Relaxed crystal structures

TbRu3B2 (P6/mmm), relaxed in r2SCAN:
{"group": "P6/mmm", "cell": {"a": 5.478, "c": 3.018}, "sites": [["Tb", "1a", 0, 0, 0], ["Ru", "3g", 0.5, 0, 0.5], ["B", "2c", "1/3", "2/3", 0]]}

Sm3Ru (Pnma), relaxed in r2SCAN:
{"group": "Pnma", "cell": {"a": 7.336, "b": 9.494, "c": 6.463}, "sites": [["Sm", "4c", 0.0468, 0.25, 0.1394], ["Sm", "8d", 0.1758, 0.0675, 0.6727], ["Ru", "4c", 0.389, 0.25, 0.9603]]}

Pr2Ru3Ge5 (Ibam), relaxed in r2SCAN:
{"group": "Ibam", "cell": {"a": 9.985, "b": 12.491, "c": 5.887}, "sites": [["Pr", "8j", 0.2315, 0.364, 0], ["Ru", "4a", 0, 0, 0.25], ["Ru", "8j", 0.094, 0.6452, 0], ["Ge", "4b", 0.5, 0, 0.25], ["Ge", "8g", 0, 0.2111, 0.25], ["Ge", "8j", 0.1689, 0.092, 0]]}
